Relaxed structures from a DFT study of Cl on Se's site in Ge4Se3S (P-1)

They can include metastable forms and reference structures, such as a clean host or a free molecule. Learned potentials proposed many of the starting structures, and made any amorphous part.

A periodic cell (ClGe32S8Se23, charge +1), relaxed in r2SCAN+rVV10:
64
Lattice="-11.7588 0.0165 -0.0215 3.5389 -2.9523 -10.8487 -3.7098 -11.5476 0.0072" pbc="T T T"
Ge -5.839 -13.435 -9.55
Ge -6.99 -7.648 -9.564
Ge -11.702 -13.52 -9.531
Ge -1.12 -7.678 -9.543
Ge -4.513 -4.809 -9.455
Ge -9.224 -10.588 -9.441
Ge -3.409 -10.521 -9.417
Ge 1.365 -4.808 -9.439
Se -8.338 -13.818 -9.249
Se -2.437 -13.803 -9.212
Cl 0.07 -11.023 -9.169
Se -5.934 -10.895 -9.248
Se -9.489 -8.077 -9.235
Se -3.624 -8.001 -9.24
Se -1.164 -5.15 -9.228
Se -7.051 -5.107 -9.241
S -8.869 -10.935 -7.08
Se -6.558 -7.974 -7.053
S -9.952 -5.149 -7.087
S -4.086 -5.124 -7.074
S -3.064 -10.886 -7.003
Se -0.687 -7.932 -7.001
Se -7.581 -2.183 -7.046
Se -1.711 -2.21 -7.048
Ge -8.762 -13.355 -6.748
Ge -2.915 -13.306 -6.696
Ge -6.482 -10.517 -6.747
Ge -9.915 -7.561 -6.719
Ge -4.044 -7.536 -6.739
Ge -1.695 -4.758 -6.73
Ge -7.568 -4.741 -6.742
Ge -0.903 -10.284 -6.034
Ge -4.452 -9.752 -4.174
Ge -7.922 -6.936 -4.168
Ge -2.042 -6.839 -4.178
Ge -11.307 -3.929 -4.172
Ge -3.127 -1.178 -4.152
Ge -10.215 -9.754 -4.12
Ge -5.445 -3.953 -4.146
Ge -8.961 -1.173 -4.142
S -2.004 -9.328 -3.9
Se -11.282 -6.471 -3.87
Se -5.406 -6.504 -3.863
Se -10.168 -12.283 -3.83
Se -4.316 -12.282 -3.85
S -7.849 -9.357 -3.813
S -8.918 -3.568 -3.826
S -3.057 -3.585 -3.804
Se -4.859 -9.363 -1.673
Se -10.759 -9.345 -1.661
Se -8.356 -6.452 -1.662
Se -2.476 -6.474 -1.663
Se -11.849 -3.559 -1.677
Se -9.423 -0.669 -1.671
Se -5.954 -3.604 -1.644
Se -3.529 -0.692 -1.645
Ge -13.252 -9.712 -1.465
Ge -7.377 -9.709 -1.423
Ge -10.852 -6.804 -1.368
Ge -4.976 -6.835 -1.374
Ge -8.477 -3.922 -1.435
Ge -2.606 -3.934 -1.427
Ge -0.178 -1.052 -1.354
Ge -6.02 -1.077 -1.315

A periodic cell (ClGe32S8Se23, charge +1), relaxed in r2SCAN+rVV10:
64
Lattice="-11.7588 0.0165 -0.0215 3.5389 -2.9523 -10.8487 -3.7098 -11.5476 0.0072" pbc="T T T"
Ge -11.809 -13.381 -9.57
Ge -5.91 -13.414 -9.534
Ge -3.476 -10.541 -9.46
Ge -6.965 -7.651 -9.538
Ge -1.097 -7.671 -9.52
Ge -9.316 -10.572 -9.415
Ge -4.51 -4.792 -9.405
Ge 1.365 -4.825 -9.415
Se -8.403 -13.803 -9.2
Se -2.511 -13.818 -9.221
Se -5.988 -10.892 -9.218
Se -0.099 -10.907 -9.188
Se -9.462 -8.043 -9.221
Se -3.599 -8.013 -9.217
Se -7.031 -5.118 -9.221
Se -1.154 -5.144 -9.206
S -3.027 -10.915 -7.075
S -9.949 -5.165 -7.067
S -8.874 -10.918 -7.044
Se -6.533 -7.971 -7.026
Se -0.667 -7.995 -6.999
S -4.066 -5.139 -7.041
Se -7.574 -2.253 -6.996
Se -1.737 -2.202 -7.02
Ge -2.957 -13.317 -6.758
Ge -8.737 -13.325 -6.695
Ge -6.487 -10.507 -6.721
Ge -0.655 -10.514 -6.727
Ge -9.9 -7.58 -6.713
Ge -4.016 -7.562 -6.701
Ge -7.559 -4.841 -6.724
Ge -1.68 -4.75 -6.709
Ge -8.741 -1.374 -4.772
Ge -11.29 -3.943 -4.17
Ge -10.26 -9.758 -4.135
Ge -4.405 -9.71 -4.111
Ge -7.927 -6.932 -4.129
Ge -2.048 -6.913 -4.126
Ge -5.4 -3.98 -4.133
Ge -3.104 -1.164 -4.145
S -8.888 -3.634 -3.87
Se -10.138 -12.293 -3.828
Se -4.284 -12.256 -3.826
S -7.883 -9.345 -3.774
S -2.011 -9.338 -3.78
Se -11.287 -6.479 -3.837
Se -5.396 -6.524 -3.834
S -3.013 -3.579 -3.793
Se -11.812 -3.518 -1.664
Cl -9.574 -0.526 -1.685
Se -10.835 -9.344 -1.641
Se -4.925 -9.345 -1.612
Se -2.464 -6.466 -1.613
Se -8.351 -6.423 -1.629
Se -5.92 -3.619 -1.641
Se -3.557 -0.696 -1.625
Ge -8.454 -3.883 -1.461
Ge -7.444 -9.697 -1.399
Ge -13.35 -9.551 -1.439
Ge -2.578 -3.914 -1.415
Ge -10.858 -6.8 -1.328
Ge -4.981 -6.805 -1.32
Ge -6.056 -1.112 -1.298
Ge -0.259 -1.026 -1.345

A periodic cell (ClGe32S8Se23, charge -1), relaxed in r2SCAN+rVV10:
64
Lattice="-11.7588 0.0165 -0.0215 3.5389 -2.9523 -10.8487 -3.7098 -11.5476 0.0072" pbc="T T T"
Ge -0.315 -13.836 -10.595
Ge -5.928 -13.436 -9.497
Ge -9.417 -10.542 -9.452
Ge -1.05 -7.755 -9.486
Ge -6.971 -7.586 -9.504
Se -2.579 -13.926 -9.375
Ge -3.443 -10.585 -9.422
Ge -4.56 -4.762 -9.37
Se -0.125 -10.899 -9.265
Ge 1.287 -4.89 -9.335
Se -5.972 -10.912 -9.198
Se -3.554 -8.066 -9.155
Se -9.448 -7.991 -9.175
Se -1.208 -5.194 -9.185
Se -8.43 -13.791 -9.147
Se -7.075 -5.041 -9.145
S -2.976 -10.974 -7.065
S -8.9 -10.882 -7.053
Se -6.531 -7.963 -6.993
Se -0.649 -7.989 -6.969
S -4.074 -5.15 -7.002
S -9.973 -5.12 -7.004
Se -7.644 -2.199 -7.018
Se -1.689 -2.239 -7.002
Ge -2.846 -13.372 -6.857
Ge -0.565 -10.546 -6.841
Ge -6.519 -10.51 -6.733
Ge -4.014 -7.561 -6.657
Ge -9.89 -7.544 -6.675
Ge -1.673 -4.796 -6.698
Ge -8.843 -13.28 -6.645
Ge -7.571 -4.718 -6.634
Ge -8.75 -1.354 -4.82
Ge -6.845 -12.66 -4.262
Ge -4.327 -9.817 -4.117
Ge -10.282 -9.67 -4.103
Ge -7.882 -6.78 -4.06
Ge -5.367 -3.957 -4.051
Ge -2.024 -7.007 -4.039
Ge -11.269 -3.96 -4.044
Se -10.139 -12.25 -3.9
S -8.855 -3.637 -3.88
S -1.962 -9.464 -3.811
S -7.889 -9.204 -3.78
Se -11.236 -6.538 -3.823
Se -4.362 -12.313 -3.697
Se -5.345 -6.484 -3.7
S -2.997 -3.459 -3.708
Cl -9.437 -0.562 -1.74
Se -3.778 -0.47 -1.748
Se -10.783 -9.361 -1.612
Se -4.962 -9.361 -1.633
Se -2.331 -6.597 -1.574
Se -8.353 -6.342 -1.574
Se -5.92 -3.519 -1.609
Ge -13.295 -9.751 -1.469
Ge -8.467 -3.805 -1.488
Se -11.579 -3.707 -1.542
Ge -7.568 -9.541 -1.431
Ge -6.234 -1.004 -1.385
Ge -10.882 -6.745 -1.308
Ge -2.4 -3.594 -1.343
Ge -1.089 -1.372 -1.286
Ge -4.759 -6.81 -1.134

A periodic cell (ClGe32S8Se23, charge +1), relaxed in r2SCAN+rVV10:
64
Lattice="-11.7588 0.0165 -0.0215 3.5389 -2.9523 -10.8487 -3.7098 -11.5476 0.0072" pbc="T T T"
Ge -0.27 -13.23 -10.14
Ge -5.895 -13.424 -9.546
Ge -6.959 -7.651 -9.537
Ge -1.07 -7.656 -9.521
Ge -9.333 -10.582 -9.449
Ge -3.449 -10.555 -9.411
Ge -4.501 -4.81 -9.431
Ge 1.372 -4.779 -9.421
Se -8.409 -13.818 -9.24
Se -2.547 -13.793 -9.193
Se -5.974 -10.891 -9.23
Se -0.103 -10.888 -9.195
Se -9.451 -8.05 -9.216
Se -3.575 -8.018 -9.223
Se -7.029 -5.112 -9.223
Se -1.142 -5.128 -9.189
S -8.852 -10.971 -7.068
S -9.907 -5.145 -7.066
Cl -7.496 -2.332 -7.077
S -3.035 -10.872 -7.02
Se -6.525 -7.968 -7.023
Se -0.649 -8.008 -7.007
S -4.06 -5.155 -7.049
Se -1.764 -2.188 -7.021
Ge -8.686 -13.362 -6.742
Ge -2.944 -13.276 -6.66
Ge -6.47 -10.526 -6.743
Ge -0.633 -10.541 -6.681
Ge -9.886 -7.571 -6.714
Ge -4 -7.57 -6.722
Ge -7.533 -4.837 -6.74
Ge -1.685 -4.745 -6.701
Ge -4.331 -9.761 -4.167
Ge -11.307 -3.948 -4.151
Ge -10.246 -9.745 -4.141
Ge -7.921 -6.936 -4.118
Ge -2.04 -6.913 -4.13
Ge -5.437 -3.975 -4.135
Ge -8.993 -1.165 -4.128
Ge -3.124 -1.163 -4.13
Se -10.193 -12.283 -3.845
Se -4.3 -12.286 -3.847
S -1.975 -9.357 -3.809
S -7.865 -9.349 -3.775
Se -11.281 -6.483 -3.846
Se -5.4 -6.524 -3.806
S -8.924 -3.568 -3.803
S -3.049 -3.571 -3.787
Se -11.838 -3.579 -1.651
Se -10.786 -9.357 -1.645
Se -4.921 -9.32 -1.597
Se -8.358 -6.464 -1.632
Se -2.467 -6.448 -1.623
Se -5.953 -3.594 -1.643
Se -9.422 -0.677 -1.649
Se -3.543 -0.691 -1.638
Ge -13.285 -9.693 -1.466
Ge -7.465 -9.71 -1.399
Ge -8.473 -3.927 -1.422
Ge -2.603 -3.913 -1.408
Ge -0.155 -1.089 -1.356
Ge -10.862 -6.824 -1.336
Ge -4.97 -6.754 -1.298
Ge -6.044 -1.075 -1.342

A periodic cell (ClGe32S8Se23, charge -1), relaxed in r2SCAN+rVV10:
64
Lattice="-11.7588 0.0165 -0.0215 3.5389 -2.9523 -10.8487 -3.7098 -11.5476 0.0072" pbc="T T T"
Ge -4.744 -4.485 -10.17
Ge -0.291 -13.217 -10.075
Ge -5.961 -13.341 -9.525
Ge -1.084 -7.682 -9.459
Ge -6.999 -7.454 -9.495
Ge 1.374 -4.778 -9.376
Ge -3.467 -10.548 -9.325
Se -2.618 -13.755 -9.211
Se -0.078 -10.832 -9.188
Ge -9.273 -10.469 -9.241
Se -9.482 -7.883 -9.223
Se -1.156 -5.152 -9.237
Se -7.103 -4.921 -9.242
Se -8.432 -13.747 -9.098
Se -5.991 -10.855 -9.096
Se -3.584 -8.018 -9.14
S -3.815 -5.187 -7.161
S -10.091 -5.026 -7.054
S -2.961 -10.9 -6.969
Se -0.649 -7.994 -6.952
Se -6.56 -7.779 -6.982
Se -1.644 -2.324 -7.02
Cl -7.918 -2.146 -6.97
S -8.958 -10.722 -6.939
Ge -2.794 -13.32 -6.67
Ge -12.319 -10.515 -6.718
Ge -9.885 -7.371 -6.728
Ge -1.441 -4.896 -6.74
Ge -7.255 -4.449 -6.722
Ge -5.004 -3.172 -6.726
Ge -6.684 -10.369 -6.609
Ge -4.052 -7.541 -6.634
Ge -3.37 -1.664 -5.183
Ge -10.209 -9.768 -4.161
Ge -4.306 -9.865 -4.105
Ge -7.956 -6.94 -4.12
Ge -2.029 -6.922 -4.083
Ge -11.309 -3.925 -4.128
Ge -8.946 -1.163 -4.144
Ge -5.447 -4.086 -3.973
S -3.097 -3.718 -3.867
Se -10.13 -12.315 -3.845
Se -4.268 -12.301 -3.835
Se -11.276 -6.46 -3.77
S -8.914 -3.548 -3.77
S -7.863 -9.323 -3.732
S -1.938 -9.343 -3.723
Se -5.417 -6.596 -3.733
Se -3.578 -0.662 -1.682
Se -10.758 -9.335 -1.589
Se -8.361 -6.429 -1.586
Se -2.483 -6.403 -1.588
Se -11.863 -3.527 -1.627
Se -9.441 -0.613 -1.593
Se -4.912 -9.352 -1.528
Ge -2.622 -3.824 -1.459
Se -5.951 -3.591 -1.542
Ge -13.261 -9.596 -1.39
Ge -8.479 -3.918 -1.398
Ge -0.252 -1.022 -1.4
Ge -7.479 -9.789 -1.304
Ge -5.974 -1.027 -1.343
Ge -10.848 -6.797 -1.248
Ge -4.962 -6.797 -1.219

A periodic cell (ClGe32S8Se23, atomic moments summing to 0.5 μB), relaxed in r2SCAN+rVV10:
64
Lattice="-11.7588 0.0165 -0.0215 3.5389 -2.9523 -10.8487 -3.7098 -11.5476 0.0072" pbc="T T T"
Ge -4.708 -4.552 -10.082
Ge -0.296 -13.212 -10.038
Ge -5.963 -13.37 -9.482
Ge -6.99 -7.534 -9.54
Ge -1.058 -7.69 -9.447
Ge 1.413 -4.792 -9.376
Ge -9.297 -10.53 -9.263
Ge -3.498 -10.543 -9.345
Se -7.102 -4.984 -9.31
Se -8.479 -13.764 -9.177
Se -2.628 -13.773 -9.247
Se -0.12 -10.844 -9.187
Se -3.576 -8.015 -9.159
Se -9.477 -7.942 -9.243
Se -1.096 -5.156 -9.215
Se -6.021 -10.851 -9.133
S -3.89 -5.14 -7.26
Cl -7.915 -2.192 -7.058
S -3.029 -10.901 -6.984
S -8.959 -10.764 -6.952
Se -6.558 -7.829 -7.021
S -9.922 -5.084 -7.047
Se -1.779 -2.211 -6.981
Se -0.616 -8.006 -6.948
Ge -1.562 -4.755 -6.75
Ge -7.377 -4.548 -6.805
Ge -2.948 -13.336 -6.724
Ge -0.62 -10.558 -6.695
Ge -9.829 -7.505 -6.737
Ge -4.058 -7.508 -6.688
Ge -5.005 -3.032 -6.727
Ge -6.673 -10.424 -6.643
Ge -10.214 -9.758 -4.209
Ge -11.273 -3.979 -4.184
Ge -8.945 -1.2 -4.184
Ge -3.112 -1.181 -4.193
Ge -4.334 -9.776 -4.139
Ge -7.925 -6.9 -4.117
Ge -2.024 -6.925 -4.122
Ge -5.411 -3.972 -3.991
Se -10.157 -12.319 -3.885
Se -4.299 -12.29 -3.803
S -1.976 -9.359 -3.758
S -7.856 -9.312 -3.761
Se -11.268 -6.5 -3.797
Se -5.389 -6.508 -3.765
S -8.878 -3.587 -3.803
S -3.041 -3.58 -3.723
Se -11.812 -3.583 -1.655
Se -3.581 -0.647 -1.668
Se -10.774 -9.353 -1.643
Se -4.929 -9.328 -1.56
Se -8.344 -6.453 -1.596
Se -2.453 -6.464 -1.599
Se -5.958 -3.565 -1.551
Se -9.436 -0.668 -1.629
Ge -13.269 -9.651 -1.408
Ge -7.483 -9.686 -1.366
Ge -8.482 -3.933 -1.42
Ge -6.053 -1.019 -1.385
Ge -10.843 -6.826 -1.271
Ge -4.95 -6.777 -1.251
Ge -2.559 -3.935 -1.345
Ge -0.197 -1.105 -1.297

A periodic cell (ClGe72S18Se53, charge +1), relaxed in r2SCAN+rVV10:
144
Lattice="7.2487 8.5952 -10.8559 7.1351 8.7137 10.8612 10.3895 -8.62 10.8881" pbc="T T T"
S 5.5 6.368 -7.062
Se 7.89 9.265 -6.974
Ge 7.882 6.661 -6.701
Ge 7.564 4.621 -4.113
Ge 10.059 7.573 -4.122
Se 9.059 10.809 -3.886
Se 10.094 5.022 -3.846
S 12.44 7.964 -3.793
Se 10.591 2.15 -1.624
Se 4.698 2.183 -1.623
Se 7.124 5.09 -1.622
Se 13.011 5.058 -1.617
Se 9.529 7.914 -1.639
Se 11.904 10.838 -1.617
Ge 6.999 7.635 -1.476
Ge 2.174 1.847 -1.437
Ge 8.071 1.828 -1.414
Ge 13.927 1.829 -1.419
Ge 12.869 7.601 -1.419
Ge 9.4 10.441 -1.359
Ge 11.745 13.387 -1.427
Ge 4.61 4.719 -1.345
Ge 10.501 4.688 -1.339
Ge 6.049 1.06 1.357
Ge 11.935 1.056 1.363
Ge 17.775 1.07 1.356
Ge 8.493 3.925 1.435
Ge 14.361 3.921 1.427
Ge 10.852 6.827 1.354
Ge 16.727 6.811 1.364
Ge 13.286 9.685 1.433
Ge 15.64 12.602 1.354
Se 9.43 0.684 1.647
Se 15.297 0.671 1.643
Se 5.967 3.596 1.64
Se 11.841 3.587 1.649
Se 8.34 6.469 1.625
Se 14.218 6.459 1.644
Se 10.757 9.361 1.63
Se 13.131 12.228 1.633
Se 3.533 0.69 1.659
Se 17.728 3.577 1.658
Se 16.649 9.343 1.656
Se 15.558 15.142 1.666
S 4.136 -2.218 3.817
S 10.023 -2.229 3.817
S 14.796 3.55 3.805
S 3.065 3.565 3.804
S 8.926 3.562 3.809
Se 5.381 6.509 3.847
S 7.842 9.333 3.799
S 13.719 9.327 3.808
Se 10.162 12.259 3.846
Se 6.467 0.721 3.861
Se 12.345 0.706 3.88
Se 11.255 6.493 3.861
Se 17.139 6.469 3.879
Se 16.05 12.251 3.859
Ge 12.408 -1.862 4.146
Ge 6.525 -1.836 4.146
Ge 8.991 1.141 4.139
Ge 14.844 1.131 4.108
Ge 11.31 3.946 4.141
Ge 17.175 3.938 4.12
Ge 5.454 3.962 4.13
Ge 7.91 6.91 4.12
Ge 13.778 6.907 4.139
Ge 10.227 9.707 4.123
Ge 16.103 9.702 4.144
Ge 12.684 12.652 4.126
Ge 18.579 12.663 4.147
Ge 3.207 1.159 4.159
Ge 17.107 1.565 6.128
Ge 6.196 -3.984 6.743
Ge 8.675 -1.017 6.737
Ge 14.553 -1.02 6.732
Ge 5.115 1.792 6.743
Ge 11.012 1.78 6.731
Ge 19.317 4.739 6.742
Ge 7.564 4.766 6.744
Ge 9.894 7.573 6.744
Ge 15.784 7.556 6.742
Ge 12.367 10.541 6.748
Ge 18.257 10.519 6.743
Ge 12.066 -3.986 6.762
Ge 13.432 4.768 6.75
Ge 21.649 7.554 6.764
Se 8.724 -3.57 7.016
Se 14.59 -3.565 7.038
S 16.956 -0.714 7.014
Se 7.642 2.214 7.028
Se 13.545 2.217 7.022
Se 12.424 7.989 7.018
Se 18.31 7.962 7.024
S 11.067 -0.641 7.068
S 9.95 5.145 7.07
S 15.828 5.125 7.078
S 21.696 5.131 7.092
S 14.757 10.909 7.084
S 20.642 10.899 7.071
Se 9.208 -6.437 9.245
Se 8.15 -0.673 9.231
Se 14.029 -0.637 9.23
Se 10.584 2.233 9.238
Cl 16.291 2.354 9.197
Se 7.023 5.118 9.234
Se 12.901 5.119 9.236
Se 18.757 5.083 9.237
Se 9.464 8.014 9.238
Se 15.348 7.982 9.245
Se 11.638 -3.543 9.254
Se 21.224 7.995 9.256
Ge 11.487 -1.001 9.439
Ge 10.379 4.779 9.438
Ge 16.235 4.878 9.44
Ge 9.121 -3.899 9.519
Ge 8.065 1.855 9.529
Ge 13.83 1.874 9.522
Ge 18.714 7.637 9.53
Ge 6.948 7.653 9.503
Ge 12.824 7.653 9.52
Ge 15.368 -1.783 12.23
Ge 14.277 3.995 12.238
Ge 20.15 3.979 12.229
Ge 13.025 -4.702 12.316
Ge 11.921 1.081 12.316
Ge 17.804 1.074 12.321
Ge 22.6 6.823 12.311
Ge 10.839 6.861 12.313
Ge 16.713 6.857 12.318
Se 12.857 -2.161 12.51
Se 15.277 0.754 12.496
Se 11.764 3.625 12.51
Se 17.639 3.616 12.494
Se 14.188 6.531 12.518
Se 20.074 6.516 12.516
S 12.365 0.708 14.675
Se 14.685 3.652 14.734
Ge 12.432 -1.714 15.004
Ge 14.755 1.097 14.989
Ge 17.216 4.055 14.992
Ge 16.881 1.921 17.618
Se 16.933 -0.633 17.893
S 19.27 2.301 17.947

A periodic cell (ClGe72S18Se53, charge -1), relaxed in r2SCAN+rVV10:
144
Lattice="7.2487 8.5952 -10.8559 7.1351 8.7137 10.8612 10.3895 -8.62 10.8881" pbc="T T T"
S 5.501 6.362 -7.079
Se 7.891 9.257 -6.986
Ge 7.888 6.652 -6.729
Ge 7.564 4.636 -4.112
Ge 10.082 7.571 -4.129
Se 4.244 5.01 -3.904
Se 10.107 5.018 -3.877
S 6.634 7.882 -3.903
Se 9.097 10.796 -3.921
S 12.458 7.969 -3.815
Se 13.053 5.061 -1.69
Se 9.564 7.918 -1.654
Se 4.685 2.197 -1.639
Se 10.607 2.156 -1.648
Se 7.126 5.112 -1.631
Se 11.896 10.853 -1.649
Ge 2.151 1.944 -1.472
Ge 7.002 7.657 -1.5
Ge 11.735 13.394 -1.456
Ge 8.079 1.849 -1.433
Ge 13.947 1.844 -1.43
Ge 10.553 4.705 -1.382
Ge 4.582 4.786 -1.393
Ge 12.887 7.585 -1.443
Ge 9.393 10.442 -1.385
Ge 10.85 6.838 1.33
Ge 16.743 6.766 1.331
Ge 15.645 12.583 1.328
Ge 6.107 1.011 1.359
Ge 17.787 1.05 1.355
Ge 11.924 1.058 1.361
Ge 8.491 3.938 1.415
Ge 14.368 3.899 1.42
Ge 13.262 9.676 1.414
Se 3.576 0.65 1.631
Se 9.431 0.722 1.619
Se 15.304 0.655 1.637
Se 5.981 3.59 1.62
Se 11.848 3.59 1.626
Se 14.229 6.431 1.624
Se 8.345 6.485 1.614
Se 16.617 9.289 1.635
Se 10.74 9.368 1.603
Se 13.128 12.217 1.613
Se 15.575 15.12 1.644
Se 17.736 3.561 1.656
S 4.203 -2.276 3.772
S 9.97 -2.194 3.793
S 14.803 3.528 3.814
S 3.089 3.55 3.783
S 8.941 3.589 3.795
Se 5.383 6.524 3.837
Se 11.264 6.506 3.839
S 13.709 9.32 3.792
S 7.831 9.364 3.779
Se 16.12 12.218 3.813
Se 6.476 0.734 3.857
Se 12.342 0.702 3.881
Se 17.145 6.446 3.868
Ge 6.62 -1.875 3.989
Ge 12.353 -1.886 4.14
Ge 3.223 1.141 4.124
Ge 14.849 1.104 4.108
Ge 8.991 1.157 4.106
Ge 17.187 3.922 4.125
Ge 5.481 3.966 4.094
Ge 11.316 3.957 4.115
Ge 7.898 6.947 4.103
Ge 13.784 6.901 4.114
Ge 10.214 9.726 4.105
Ge 16.099 9.682 4.123
Ge 12.673 12.643 4.105
Ge 17.126 1.561 6.169
Ge 6.312 -4.02 6.614
Ge 10.997 1.822 6.577
Ge 5.079 1.787 6.695
Ge 13.467 4.711 6.745
Ge 19.342 4.732 6.727
Ge 7.526 4.803 6.698
Ge 15.768 7.531 6.737
Ge 9.883 7.66 6.724
Ge 18.277 10.516 6.729
Ge 12.076 -3.998 6.793
Ge 8.745 -0.993 6.762
Ge 14.596 -1.039 6.823
Ge 12.359 10.538 6.761
Se 8.813 -3.552 7.029
Se 7.584 2.237 6.97
S 9.912 5.232 7.006
Se 12.425 7.974 7.05
Se 18.296 7.953 7.024
S 11.12 -0.539 7.126
S 15.831 5.099 7.074
S 21.718 5.13 7.06
S 14.755 10.921 7.067
S 20.673 10.871 7.063
Se 13.467 2.195 7.156
Se 10.368 2.436 9.085
Cl 16.479 2.356 9.084
Se 9.223 -6.454 9.227
Se 8.165 -0.633 9.23
Se 7.023 5.126 9.203
Se 12.812 5.148 9.222
Se 18.83 5.079 9.228
Se 15.355 8.009 9.231
Se 21.227 8.003 9.246
Se 9.458 8.059 9.21
Se 11.748 -3.636 9.258
Se 14.294 -0.807 9.322
Ge 16.323 4.681 9.432
Ge 10.199 4.929 9.374
Ge 9.268 -3.911 9.531
Ge 11.713 -0.701 9.506
Ge 7.917 1.896 9.473
Ge 18.72 7.624 9.531
Ge 6.966 7.671 9.487
Ge 12.999 1.572 9.58
Ge 12.851 7.717 9.576
Ge 13.948 3.635 11.127
Ge 15.363 -1.716 12.215
Ge 20.097 3.983 12.206
Ge 13.041 -4.707 12.296
Ge 17.744 1.128 12.298
Se 11.693 3.51 12.337
Ge 10.879 6.824 12.293
Ge 22.581 6.806 12.301
Ge 16.613 6.858 12.272
Ge 11.875 0.997 12.372
Se 14.147 6.563 12.41
Se 12.865 -2.165 12.523
Se 15.228 0.816 12.54
Se 17.593 3.65 12.503
Se 20.053 6.521 12.507
S 12.332 0.718 14.722
Se 20.543 3.649 14.705
Se 14.629 3.682 14.681
Ge 11.47 4.028 14.865
Ge 12.432 -1.71 15.018
Ge 17.083 4.082 15.03
Ge 14.745 1.216 15.058
Ge 14.404 -1.031 17.596
Ge 16.899 1.923 17.588
Se 16.93 -0.632 17.875
S 19.288 2.268 17.896

A periodic cell (ClGe32S8Se23, charge -1), relaxed in r2SCAN+rVV10:
64
Lattice="-11.7588 0.0165 -0.0215 3.5389 -2.9523 -10.8487 -3.7098 -11.5476 0.0072" pbc="T T T"
Ge -11.789 -13.465 -9.665
Ge -1.055 -7.66 -9.58
Ge -6.945 -7.622 -9.554
Ge -5.902 -13.406 -9.537
Ge -3.453 -10.555 -9.433
Ge -9.337 -10.53 -9.448
Ge -4.522 -4.779 -9.43
Ge 1.351 -4.766 -9.373
Se -7.04 -5.098 -9.251
Se -8.389 -13.794 -9.226
Se -2.524 -13.802 -9.212
Se -5.976 -10.887 -9.207
Se -0.101 -10.909 -9.248
Se -9.448 -7.996 -9.237
Se -3.558 -8.024 -9.2
Se -1.158 -5.123 -9.231
S -8.893 -10.881 -7.081
S -2.998 -10.908 -7.058
S -9.92 -5.119 -7.054
S -4.058 -5.124 -7.055
Se -7.653 -2.199 -7.083
Se -6.53 -7.952 -7.022
Se -0.642 -7.996 -7.04
Se -1.76 -2.208 -7.022
Ge -0.595 -10.538 -6.755
Ge -8.862 -13.304 -6.729
Ge -2.944 -13.32 -6.706
Ge -6.512 -10.489 -6.722
Ge -9.886 -7.548 -6.731
Ge -4.016 -7.542 -6.699
Ge -1.671 -4.757 -6.72
Ge -7.524 -4.72 -6.737
Ge -6.822 -12.658 -4.347
Ge -1.994 -7.032 -4.156
Ge -8.988 -1.158 -4.189
Ge -4.43 -9.814 -4.124
Ge -10.361 -9.619 -4.099
Ge -7.917 -6.774 -4.098
Ge -11.267 -3.959 -4.077
Ge -5.378 -3.896 -4.095
Se -10.21 -12.218 -3.899
S -2.022 -9.469 -3.878
Se -11.202 -6.551 -3.901
S -8.855 -3.564 -3.852
S -7.971 -9.184 -3.812
Se -5.342 -6.437 -3.818
S -3.003 -3.458 -3.778
Se -4.394 -12.326 -3.733
Cl -9.41 -0.727 -1.865
Se -7.43 -12.005 -1.801
Se -4.993 -9.358 -1.651
Se -10.903 -9.303 -1.639
Se -2.283 -6.791 -1.633
Se -8.327 -6.334 -1.614
Se -11.621 -3.778 -1.611
Se -5.909 -3.498 -1.634
Ge -7.532 -9.53 -1.465
Ge -13.48 -9.368 -1.498
Ge -8.465 -3.804 -1.462
Ge -10.866 -6.706 -1.365
Ge -2.42 -3.543 -1.423
Ge -6.171 -0.975 -1.403
Ge -4.806 -6.849 -1.337
Ge -1.086 -1.384 -1.205
